Relaxed structures: In0.5Al0.0625Ga0.4375As/In0.5625Al0.4375P on InP(001)

Each layer is strained to the substrate's lattice, and an alloy is one quasirandom cell.

A superlattice of the two layers (Al12As24Ga9In27P24), relaxed in r2SCAN:
96
Lattice="8.3226 0 0 0 8.3226 0 0 0 33.994" pbc="T T T"
In 0.006 4.195 0.719
Ga 4.162 4.201 0.685
In 0.008 8.282 0.678
In 4.16 8.29 0.739
As 6.129 4.187 2.133
As 2.198 4.246 2.178
As 2.068 8.228 2.297
As 6.263 8.313 2.253
In 2.116 2.113 3.715
In 6.201 2.126 3.728
Ga 2.123 6.199 3.686
In 6.211 6.209 3.761
As 0.127 6.135 5.124
As 0.003 2.191 5.236
As 4.041 6.241 5.237
As 4.152 2.076 5.347
Ga 0.043 4.198 6.62
Ga 4.126 4.19 6.634
In 0.037 8.292 6.629
Ga 4.116 8.289 6.65
As 6.248 4.273 7.928
As 2.082 4.165 8.04
As 6.135 8.217 8.036
As 2.182 0.006 8.149
In 6.212 2.119 9.44
Ga 2.113 6.211 9.44
Al 6.213 6.209 9.428
Ga 2.117 2.121 9.452
As 0 6.249 10.725
As 0.113 2.071 10.84
As 4.162 6.128 10.83
As 4.053 2.195 10.945
In 0.041 4.198 12.341
In 4.122 8.287 12.329
Ga 4.113 4.202 12.362
In 0.056 8.281 12.375
As 6.143 4.153 13.733
As 6.228 0.017 13.84
As 2.172 4.27 13.88
As 2.116 8.206 13.99
In 6.202 6.214 15.326
In 2.126 2.107 15.383
In 6.192 2.118 15.373
Ga 2.132 6.205 15.406
As 0.075 6.231 16.749
As 8.317 2.076 16.872
As 4.1 6.145 16.891
As 4.161 2.172 17.015
Al 4.161 4.195 18.392
In 8.314 4.195 18.36
In 4.165 8.282 18.422
In 8.317 8.275 18.387
P 2.171 4.263 19.707
P 6.146 4.18 19.753
P 2.07 8.224 19.868
P 6.249 8.31 19.911
In 2.091 2.134 21.131
Al 6.227 2.133 21.072
Al 2.092 6.19 21.096
Al 6.227 6.194 21.083
P 4.166 6.137 22.337
P 8.314 6.122 22.314
P 8.192 2.19 22.427
P 4.289 2.18 22.451
Al 4.198 4.194 23.73
Al 8.283 4.192 23.724
In 4.2 8.285 23.739
In 8.275 8.283 23.736
P 2.078 4.161 24.915
P 6.243 4.28 25.038
P 2.085 0.005 25.124
P 6.228 8.218 25.252
In 2.096 2.145 26.493
In 6.228 2.145 26.495
In 2.096 6.184 26.486
Al 6.23 6.19 26.49
P 8.209 6.222 27.803
P 0 2.088 27.925
P 4.279 6.114 27.871
P 4.163 2.199 27.991
Al 4.2 4.194 29.302
In 8.277 4.195 29.325
In 4.202 8.283 29.265
In 8.272 8.278 29.317
P 2.186 4.284 30.59
P 6.129 4.159 30.738
P 2.1 8.204 30.691
P 6.209 0.004 30.84
In 2.119 2.114 31.957
Al 6.201 2.113 32.041
Al 2.117 6.21 31.979
Al 6.205 6.213 32.009
P 0.006 6.217 33.16
P 8.244 2.096 33.273
P 4.155 6.157 33.288
P 4.234 2.172 33.401
